Relaxed structures from a DFT study of SiMe3Cl adsorbed on hydroxylated monoclinic ZrO2(-111), with 4.5 bridging OH per nm²

They can include metastable forms and reference structures, such as a clean host or a free molecule. Learned potentials proposed many of the starting structures, and made any amorphous part.

A slab (C3ClH21O78SiZr36), relaxed in r2SCAN+rVV10 with the first 45 atoms held:
140
Lattice="11.9703 0 0 -4.9808 11.1149 0 0 0 31" pbc="T T F"
H 0.136 2.003 5.001
H 6.455 5.707 5.001
H 0.808 9.414 5
H 7.439 2.711 5.131
H 1.79 6.416 5.131
H -3.862 10.115 5.135
O -0.314 2.757 5.399
O 6.005 6.461 5.4
O 0.357 10.167 5.4
O 7.946 3.331 5.665
O 2.297 7.037 5.664
O -3.355 10.739 5.665
O 10.665 0.424 6.316
O 5.014 4.129 6.315
O -0.636 7.834 6.316
O 4.149 0.677 6.63
O 8.146 0.699 6.563
Zr 9.684 2.355 6.648
O -1.501 4.382 6.631
O 2.496 4.404 6.561
Zr 4.033 6.059 6.648
O -3.155 8.109 6.562
O 4.819 8.087 6.63
Zr -1.617 9.764 6.647
Zr 3.741 2.632 7.046
Zr -1.91 6.337 7.046
Zr 4.411 10.042 7.046
Zr 6.226 0.108 7.101
Zr 0.575 3.813 7.1
Zr 6.894 7.518 7.101
O 1.75 2.014 7.175
O 8.07 5.719 7.178
O 2.42 9.424 7.178
Zr 0.501 0.4 7.405
Zr 6.821 4.106 7.405
Zr 1.17 7.811 7.405
O 5.89 2.14 7.743
O 0.24 5.845 7.743
O 6.559 9.55 7.743
O -0.659 2.231 8.026
O 5.661 5.936 8.027
O 0.011 9.641 8.027
O 8.57 3.07 8.241
O 2.919 6.775 8.241
O -2.731 10.48 8.24
O 3.797 3.014 8.993
O -1.853 6.716 8.988
O 4.469 10.425 8.986
O 6.682 0.198 9.319
O 1.039 3.901 9.321
O 7.356 7.605 9.316
O 0.243 0.316 9.546
O 6.561 4.022 9.545
O 0.911 7.723 9.546
Zr -0.086 5.733 9.844
Zr 6.233 9.44 9.843
Zr 5.554 2.036 9.855
O 4.244 0.464 10.015
O -1.403 4.169 10.007
O 4.916 7.874 10.007
Zr -0.281 2.342 10.17
Zr 6.037 6.044 10.168
Zr 0.387 9.75 10.167
Zr 8.62 3.558 10.259
Zr 2.97 7.263 10.259
Zr -2.682 10.965 10.262
O 9.744 1.726 10.42
O 4.092 5.433 10.422
O -1.56 9.134 10.417
Zr 8.425 0.16 10.579
Zr 2.784 3.86 10.598
Zr -2.876 7.568 10.585
O 1.777 1.875 10.89
O 8.095 5.581 10.885
O 2.447 9.286 10.877
O 7.306 1.997 11.105
O 1.654 5.698 11.116
O -3.999 9.402 11.111
O -1.112 6.582 11.44
O 5.21 10.288 11.438
O 4.54 2.886 11.462
O -0.226 2.843 12.194
O 6.097 6.552 12.192
O 0.442 10.234 12.192
O 8.997 3.663 12.391
O 3.343 7.375 12.393
O -2.306 11.065 12.395
O 8.097 0.046 12.681
O 2.444 3.755 12.707
O -3.205 7.458 12.691
Zr 1.525 1.781 13.025
Zr 7.845 5.483 13.025
Zr 2.196 9.193 13.017
O 6.586 3.884 13.241
O 0.935 7.591 13.248
O 0.269 0.178 13.255
Zr 7.761 2.083 13.311
Zr 2.109 5.796 13.317
Zr -3.533 9.494 13.326
Zr 4.599 3.267 13.427
Zr -1.052 6.965 13.378
Zr 5.271 10.673 13.374
O 5.844 1.467 13.813
O 9.837 1.516 13.788
Zr -1.356 3.539 13.785
O 4.179 5.244 13.795
Zr 4.973 7.255 13.771
O -1.462 8.923 13.802
Zr -0.679 10.952 13.78
O 0.193 5.202 13.877
O 6.514 8.905 13.869
O 3.318 1.751 14.117
O -2.329 5.466 14.118
O 3.995 9.176 14.115
O 0.379 2.56 14.763
O 6.707 6.277 14.764
O 1.065 9.973 14.765
O 8.636 3.131 15.022
O 2.972 6.857 15.04
O -2.659 10.543 15.037
H 0.883 3.205 15.272
H 7.22 6.92 15.264
H 1.575 10.615 15.271
H 1.862 0.185 15.417
H 8.161 3.864 15.431
H 2.506 7.616 15.411
H 2.332 4.614 16.193
Cl 5.439 3.277 16.348
H 2.269 2.929 16.803
H 4.434 6.477 16.975
C 2.44 3.974 17.073
Si 4.157 4.181 17.75
H 1.684 4.276 17.802
C 4.657 5.956 17.908
H 5.722 6.053 18.128
H 4.095 6.441 18.711
H 4.152 2.169 19.184
C 4.407 3.222 19.321
H 5.445 3.278 19.655
H 3.774 3.623 20.117

A slab (C3ClH21O78SiZr36), relaxed in r2SCAN+rVV10 with the first 45 atoms held:
140
Lattice="11.9703 0 0 -4.9808 11.1149 0 0 0 31" pbc="T T F"
H 0.136 2.003 5.001
H 6.455 5.707 5.001
H 0.808 9.414 5
H 7.439 2.711 5.131
H 1.79 6.416 5.131
H -3.862 10.115 5.135
O -0.314 2.757 5.399
O 6.005 6.461 5.4
O 0.357 10.167 5.4
O 7.946 3.331 5.665
O 2.297 7.037 5.664
O -3.355 10.739 5.665
O 10.665 0.424 6.316
O 5.014 4.129 6.315
O -0.636 7.834 6.316
O 4.149 0.677 6.63
O 8.146 0.699 6.563
Zr 9.684 2.355 6.648
O -1.501 4.382 6.631
O 2.496 4.404 6.561
Zr 4.033 6.059 6.648
O -3.155 8.109 6.562
O 4.819 8.087 6.63
Zr -1.617 9.764 6.647
Zr 3.741 2.632 7.046
Zr -1.91 6.337 7.046
Zr 4.411 10.042 7.046
Zr 6.226 0.108 7.101
Zr 0.575 3.813 7.1
Zr 6.894 7.518 7.101
O 1.75 2.014 7.175
O 8.07 5.719 7.178
O 2.42 9.424 7.178
Zr 0.501 0.4 7.405
Zr 6.821 4.106 7.405
Zr 1.17 7.811 7.405
O 5.89 2.14 7.743
O 0.24 5.845 7.743
O 6.559 9.55 7.743
O -0.659 2.231 8.026
O 5.661 5.936 8.027
O 0.011 9.641 8.027
O 8.57 3.07 8.241
O 2.919 6.775 8.241
O -2.731 10.48 8.24
O 3.798 3.011 8.989
O -1.853 6.719 8.986
O 4.466 10.424 8.991
O 6.688 0.198 9.321
O 1.035 3.899 9.315
O 7.353 7.607 9.318
O 0.242 0.316 9.545
O 6.561 4.018 9.546
O 0.911 7.725 9.546
Zr 5.564 2.03 9.846
Zr -0.089 5.734 9.842
Zr 6.228 9.443 9.847
O 4.248 0.464 10.012
O -1.405 4.168 10.009
O 4.915 7.874 10.014
Zr -0.283 2.34 10.168
Zr 6.036 6.045 10.167
Zr 0.388 9.751 10.171
Zr 8.619 3.555 10.262
Zr 2.967 7.262 10.263
Zr -2.68 10.967 10.261
O 9.742 1.726 10.419
O 4.091 5.431 10.417
O -1.558 9.136 10.421
Zr 8.427 0.159 10.594
Zr 2.775 3.864 10.584
Zr -2.878 7.571 10.582
O 1.779 1.874 10.884
O 8.094 5.581 10.881
O 2.446 9.286 10.887
O 7.303 1.994 11.122
O 1.651 5.696 11.109
O -3.998 9.409 11.11
O 4.543 2.886 11.442
O -1.116 6.582 11.436
O 5.21 10.292 11.449
O -0.218 2.842 12.19
O 6.092 6.53 12.195
O 0.441 10.245 12.197
O 8.99 3.667 12.393
O 3.347 7.36 12.394
O -2.305 11.075 12.398
O 8.096 0.046 12.7
O 2.446 3.753 12.691
O -3.209 7.462 12.683
Zr 1.528 1.78 13.021
Zr 7.846 5.487 13.02
Zr 2.194 9.19 13.028
O 0.937 7.58 13.232
O 0.268 0.181 13.262
Zr 7.769 2.083 13.345
O 6.595 3.881 13.288
Zr 2.115 5.788 13.324
Zr -3.535 9.498 13.323
Zr 4.602 3.257 13.381
Zr -1.05 6.974 13.371
Zr 5.268 10.67 13.393
O 5.834 1.489 13.849
O 9.841 1.528 13.773
Zr -1.348 3.56 13.77
O 4.189 5.219 13.802
Zr 4.968 7.239 13.781
O -1.469 8.926 13.794
Zr -0.673 10.953 13.791
O 0.193 5.197 13.871
O 6.514 8.893 13.854
O 3.32 1.766 14.123
O -2.325 5.482 14.11
O 3.994 9.161 14.118
O 1.048 9.944 14.748
O 0.378 2.564 14.774
O 6.717 6.276 14.767
O 8.702 3.168 15.03
O 2.986 6.842 15.032
O -2.654 10.548 15.036
H 0.891 3.208 15.275
H 7.228 6.931 15.254
H 1.875 0.195 15.417
H 8.249 3.923 15.424
H 2.529 7.596 15.423
H 1.572 10.476 15.36
H 10.952 0.636 15.77
H 5.321 10.089 16.086
C 5.748 10.994 16.53
Cl 7.639 0.641 16.955
H 6.698 10.708 16.991
H 9.935 2.957 17.314
Si 9.565 0.592 17.792
C 10.002 2.343 18.214
H -0.947 2.4 18.601
H 9.327 2.757 18.965
H 4.169 9.597 19.008
C 4.458 10.612 19.288
H 5.422 10.558 19.801
H 3.718 10.991 19.994

A slab (C3ClH21O78SiZr36), relaxed in r2SCAN+rVV10 with the first 45 atoms held:
140
Lattice="11.9703 0 0 -4.9808 11.1149 0 0 0 31" pbc="T T F"
H 0.136 2.003 5.001
H 6.455 5.707 5.001
H 0.808 9.414 5
H 7.439 2.711 5.131
H 1.79 6.416 5.131
H -3.862 10.115 5.135
O -0.314 2.757 5.399
O 6.005 6.461 5.4
O 0.357 10.167 5.4
O 7.946 3.331 5.665
O 2.297 7.037 5.664
O -3.355 10.739 5.665
O 10.665 0.424 6.316
O 5.014 4.129 6.315
O -0.636 7.834 6.316
O 4.149 0.677 6.63
O 8.146 0.699 6.563
Zr 9.684 2.355 6.648
O -1.501 4.382 6.631
O 2.496 4.404 6.561
Zr 4.033 6.059 6.648
O -3.155 8.109 6.562
O 4.819 8.087 6.63
Zr -1.617 9.764 6.647
Zr 3.741 2.632 7.046
Zr -1.91 6.337 7.046
Zr 4.411 10.042 7.046
Zr 6.226 0.108 7.101
Zr 0.575 3.813 7.1
Zr 6.894 7.518 7.101
O 1.75 2.014 7.175
O 8.07 5.719 7.178
O 2.42 9.424 7.178
Zr 0.501 0.4 7.405
Zr 6.821 4.106 7.405
Zr 1.17 7.811 7.405
O 5.89 2.14 7.743
O 0.24 5.845 7.743
O 6.559 9.55 7.743
O -0.659 2.231 8.026
O 5.661 5.936 8.027
O 0.011 9.641 8.027
O 8.57 3.07 8.241
O 2.919 6.775 8.241
O -2.731 10.48 8.24
O 3.799 3.015 8.987
O -1.854 6.718 8.988
O 4.467 10.422 8.988
O 6.686 0.195 9.317
O 1.033 3.903 9.318
O 7.356 7.605 9.319
O 0.24 0.315 9.546
O 6.562 4.02 9.546
O 0.911 7.725 9.545
Zr 5.563 2.03 9.844
Zr -0.091 5.737 9.846
Zr 6.231 9.441 9.844
O 4.245 0.465 10.005
O -1.405 4.168 10.015
O 4.916 7.873 10.01
Zr -0.285 2.343 10.177
Zr 6.038 6.045 10.17
Zr 0.385 9.75 10.168
Zr 8.62 3.555 10.266
Zr 2.97 7.261 10.26
Zr -2.682 10.97 10.259
O 9.742 1.724 10.421
O 4.093 5.431 10.421
O -1.559 9.138 10.418
Zr 8.425 0.158 10.585
Zr 2.774 3.864 10.58
Zr -2.873 7.568 10.588
O 1.774 1.88 10.877
O 8.097 5.579 10.887
O 2.447 9.283 10.883
O 7.303 1.994 11.111
O 1.652 5.701 11.111
O -3.997 9.403 11.111
O 4.539 2.878 11.44
O -1.111 6.591 11.442
O 5.207 10.286 11.441
O -0.232 2.832 12.208
O 6.09 6.542 12.196
O 0.452 10.256 12.19
O 9.001 3.657 12.402
O 3.344 7.363 12.397
O -2.304 11.083 12.389
O 8.097 0.048 12.69
O 2.451 3.755 12.683
O -3.211 7.456 12.694
Zr 1.527 1.784 13.02
Zr 7.848 5.48 13.023
Zr 2.197 9.191 13.018
O 0.269 0.17 13.237
Zr 7.769 2.086 13.326
O 6.585 3.884 13.25
Zr 2.111 5.786 13.319
O 0.937 7.593 13.259
Zr -3.537 9.498 13.316
Zr 4.6 3.261 13.377
Zr -1.054 6.969 13.385
Zr 5.272 10.671 13.38
O 9.837 1.51 13.809
Zr -1.346 3.542 13.822
O 0.194 5.197 13.845
O 4.183 5.22 13.812
Zr 4.97 7.242 13.784
O -1.462 8.943 13.755
Zr -0.681 10.956 13.774
O 5.845 1.493 13.869
O 6.515 8.9 13.878
O 3.326 1.764 14.118
O -2.331 5.467 14.112
O 3.993 9.169 14.117
O 0.406 2.526 14.742
O 6.713 6.27 14.769
O 1.059 9.974 14.769
O 8.633 3.133 15.029
O 2.982 6.848 15.042
O -2.648 10.54 15.033
H 7.218 6.934 15.25
H 1.571 10.633 15.252
H 1.877 0.178 15.426
H 0.853 3.071 15.397
H 8.195 3.885 15.443
H 2.549 7.629 15.406
H 0.084 7.248 15.706
H -1.676 7.081 16.065
C -0.689 7.306 16.48
H -0.704 8.341 16.828
Cl -0.871 4.194 17.134
H 2.098 5.839 17.276
Si -0.295 6.09 17.83
C 1.523 6.024 18.187
H 1.857 6.981 18.597
H 1.758 5.246 18.916
H -2.381 6.4 19.114
C -1.315 6.403 19.35
H -1.068 7.378 19.778
H -1.135 5.642 20.11

A slab (C3ClH21O78SiZr36), relaxed in r2SCAN+rVV10 with the first 45 atoms held:
140
Lattice="11.9703 0 0 -4.9808 11.1149 0 0 0 31" pbc="T T F"
H 0.136 2.003 5.001
H 6.455 5.707 5.001
H 0.808 9.414 5
H 7.439 2.711 5.131
H 1.79 6.416 5.131
H -3.862 10.115 5.135
O -0.314 2.757 5.399
O 6.005 6.461 5.4
O 0.357 10.167 5.4
O 7.946 3.331 5.665
O 2.297 7.037 5.664
O -3.355 10.739 5.665
O 10.665 0.424 6.316
O 5.014 4.129 6.315
O -0.636 7.834 6.316
O 4.149 0.677 6.63
O 8.146 0.699 6.563
Zr 9.684 2.355 6.648
O -1.501 4.382 6.631
O 2.496 4.404 6.561
Zr 4.033 6.059 6.648
O -3.155 8.109 6.562
O 4.819 8.087 6.63
Zr -1.617 9.764 6.647
Zr 3.741 2.632 7.046
Zr -1.91 6.337 7.046
Zr 4.411 10.042 7.046
Zr 6.226 0.108 7.101
Zr 0.575 3.813 7.1
Zr 6.894 7.518 7.101
O 1.75 2.014 7.175
O 8.07 5.719 7.178
O 2.42 9.424 7.178
Zr 0.501 0.4 7.405
Zr 6.821 4.106 7.405
Zr 1.17 7.811 7.405
O 5.89 2.14 7.743
O 0.24 5.845 7.743
O 6.559 9.55 7.743
O -0.659 2.231 8.026
O 5.661 5.936 8.027
O 0.011 9.641 8.027
O 8.57 3.07 8.241
O 2.919 6.775 8.241
O -2.731 10.48 8.24
O 3.798 3.012 8.989
O -1.852 6.721 8.986
O 4.466 10.424 8.993
O 6.69 0.196 9.323
O 1.037 3.901 9.316
O 7.351 7.609 9.317
O 0.241 0.315 9.546
O 6.561 4.018 9.546
O 0.912 7.725 9.546
Zr 5.565 2.028 9.844
Zr -0.088 5.735 9.844
Zr 6.224 9.445 9.855
O 4.247 0.464 10.008
O -1.404 4.17 10.004
O 4.913 7.873 10.014
Zr -0.282 2.34 10.168
Zr 6.037 6.045 10.164
Zr 0.388 9.752 10.169
Zr 8.621 3.559 10.258
Zr 2.968 7.26 10.262
Zr -2.681 10.966 10.259
O 9.743 1.728 10.42
O 4.091 5.43 10.419
O -1.557 9.136 10.418
Zr 8.435 0.155 10.601
Zr 2.775 3.862 10.585
Zr -2.877 7.571 10.58
O 1.78 1.874 10.882
O 8.095 5.585 10.873
O 2.446 9.283 10.89
O 7.307 1.993 11.117
O 1.651 5.699 11.113
O -3.998 9.405 11.108
O 4.543 2.878 11.442
O -1.109 6.586 11.44
O 5.205 10.286 11.464
O -0.213 2.854 12.185
O 6.093 6.534 12.19
O 0.439 10.246 12.194
O 8.992 3.684 12.388
O 3.342 7.361 12.399
O -2.307 11.069 12.393
O 8.085 0.042 12.711
O 2.449 3.753 12.69
O -3.204 7.458 12.684
Zr 1.525 1.778 13.019
Zr 7.849 5.488 13.016
Zr 2.194 9.191 13.024
O 0.264 0.176 13.24
Zr 7.766 2.092 13.317
O 6.59 3.884 13.258
Zr 2.116 5.786 13.328
O 0.939 7.591 13.271
Zr -3.545 9.492 13.321
Zr 4.602 3.257 13.38
Zr -1.05 6.968 13.377
Zr 5.267 10.676 13.426
O 9.839 1.546 13.716
Zr -1.349 3.551 13.772
O 4.19 5.218 13.802
Zr 4.974 7.242 13.773
O -1.466 8.925 13.8
O 6.512 8.878 13.84
Zr -0.691 10.947 13.783
O 5.844 1.494 13.879
O 0.193 5.201 13.867
O 3.321 1.76 14.115
O -2.327 5.474 14.12
O 3.987 9.157 14.13
O 0.386 2.563 14.753
O 6.715 6.258 14.759
O 1.056 9.986 14.767
O 8.666 3.128 15.03
O 2.985 6.826 15.048
O -2.675 10.54 15.03
H 1.548 10.684 15.215
H 0.895 3.179 15.289
H 7.218 6.904 15.266
H 1.826 0.16 15.431
H 8.216 3.882 15.429
H 2.504 7.575 15.418
Cl 10.884 0.066 16.307
H 2.931 9.663 16.525
H 5.117 7.704 16.666
H 6.719 8.189 17.274
C 5.648 8.196 17.484
C 3.192 10.048 17.513
H 2.849 11.082 17.59
Si 5.026 9.926 17.748
H 2.657 9.454 18.259
H 5.475 7.592 18.379
C 5.591 10.614 19.379
H 10.26 0.539 19.495
H 6.678 10.575 19.467
H 5.163 10.038 20.203

A slab (C3ClH21O78SiZr36), relaxed in r2SCAN+rVV10 with the first 45 atoms held:
140
Lattice="11.9703 0 0 -4.9808 11.1149 0 0 0 31" pbc="T T F"
H 0.136 2.003 5.001
H 6.455 5.707 5.001
H 0.808 9.414 5
H 7.439 2.711 5.131
H 1.79 6.416 5.131
H -3.862 10.115 5.135
O -0.314 2.757 5.399
O 6.005 6.461 5.4
O 0.357 10.167 5.4
O 7.946 3.331 5.665
O 2.297 7.037 5.664
O -3.355 10.739 5.665
O 10.665 0.424 6.316
O 5.014 4.129 6.315
O -0.636 7.834 6.316
O 4.149 0.677 6.63
O 8.146 0.699 6.563
Zr 9.684 2.355 6.648
O -1.501 4.382 6.631
O 2.496 4.404 6.561
Zr 4.033 6.059 6.648
O -3.155 8.109 6.562
O 4.819 8.087 6.63
Zr -1.617 9.764 6.647
Zr 3.741 2.632 7.046
Zr -1.91 6.337 7.046
Zr 4.411 10.042 7.046
Zr 6.226 0.108 7.101
Zr 0.575 3.813 7.1
Zr 6.894 7.518 7.101
O 1.75 2.014 7.175
O 8.07 5.719 7.178
O 2.42 9.424 7.178
Zr 0.501 0.4 7.405
Zr 6.821 4.106 7.405
Zr 1.17 7.811 7.405
O 5.89 2.14 7.743
O 0.24 5.845 7.743
O 6.559 9.55 7.743
O -0.659 2.231 8.026
O 5.661 5.936 8.027
O 0.011 9.641 8.027
O 8.57 3.07 8.241
O 2.919 6.775 8.241
O -2.731 10.48 8.24
O 3.79 3.014 8.991
O -1.856 6.703 8.997
O 4.478 10.435 8.986
O 6.676 0.198 9.313
O 1.039 3.904 9.32
O 7.36 7.599 9.321
O 0.241 0.309 9.541
O 6.568 4.026 9.545
O 0.911 7.72 9.548
Zr -0.084 5.733 9.849
Zr 5.535 2.046 9.868
Zr 6.232 9.437 9.858
O 4.242 0.461 10.037
O -1.404 4.168 10.023
O 4.914 7.887 10.001
Zr -0.264 2.333 10.127
Zr 6.042 6.045 10.171
Zr 0.389 9.748 10.163
Zr 8.621 3.557 10.269
Zr 2.971 7.271 10.254
Zr -2.682 10.947 10.258
O 9.755 1.732 10.437
O 4.091 5.452 10.405
O -1.568 9.12 10.401
Zr 8.427 0.158 10.559
Zr 2.808 3.864 10.619
Zr -2.877 7.555 10.603
O 1.787 1.863 10.871
O 8.101 5.563 10.91
O 2.45 9.305 10.868
O 7.303 1.99 11.088
O 1.661 5.7 11.124
O -4.007 9.39 11.121
O 4.55 2.932 11.462
O -1.103 6.581 11.465
O 5.214 10.313 11.46
O -0.198 2.854 12.145
O 6.12 6.583 12.172
O 0.425 10.167 12.186
O 3.317 7.419 12.38
O -2.339 11.032 12.39
O 8.954 3.633 12.451
O 8.122 0.067 12.675
O 2.421 3.731 12.726
O -3.209 7.443 12.719
Zr 1.558 1.749 13.006
Zr 2.169 9.192 13.021
Zr 7.812 5.489 13.061
O 0.225 0.206 13.277
Zr 7.69 2.035 13.273
Zr 2.14 5.81 13.306
O 0.933 7.587 13.328
Zr -3.566 9.483 13.346
O 6.611 3.851 13.36
Zr -1.068 6.956 13.409
Zr 5.238 10.723 13.404
Zr 4.565 3.266 13.505
O 5.742 1.415 13.597
O 4.178 5.284 13.612
Zr -1.229 3.573 13.666
O 0.197 5.188 13.843
Zr 4.967 7.293 13.759
O -1.474 8.906 13.806
O 6.46 8.937 13.808
Zr -0.698 10.939 13.77
O 9.737 1.673 13.975
O 3.285 1.711 14.109
O -2.336 5.391 14.126
O 3.969 9.22 14.116
O 0.427 2.558 14.73
O 6.612 6.258 14.752
O 1.071 10.038 14.762
O 3.071 6.836 15.014
O -2.69 10.527 15.027
H 0.966 3.169 15.244
H 1.58 10.716 15.223
H 6.287 5.506 15.28
H 1.853 0.169 15.432
O 7.574 1.975 15.542
H 2.629 7.57 15.455
H 6.695 2.39 15.794
Cl 5.082 3.511 16.101
H 10.583 0.469 16.184
H 4.108 10.606 16.233
H -1.245 3.153 16.349
H 9.305 4.245 16.393
C 9.646 0.296 16.723
Si 8.659 1.875 16.847
C 9.776 3.37 16.851
H 4.929 11.047 17.72
H 10.037 3.652 17.874
H 6.891 1.007 18.347
C 7.577 1.859 18.357
H 6.971 2.765 18.421
H 8.183 1.788 19.263
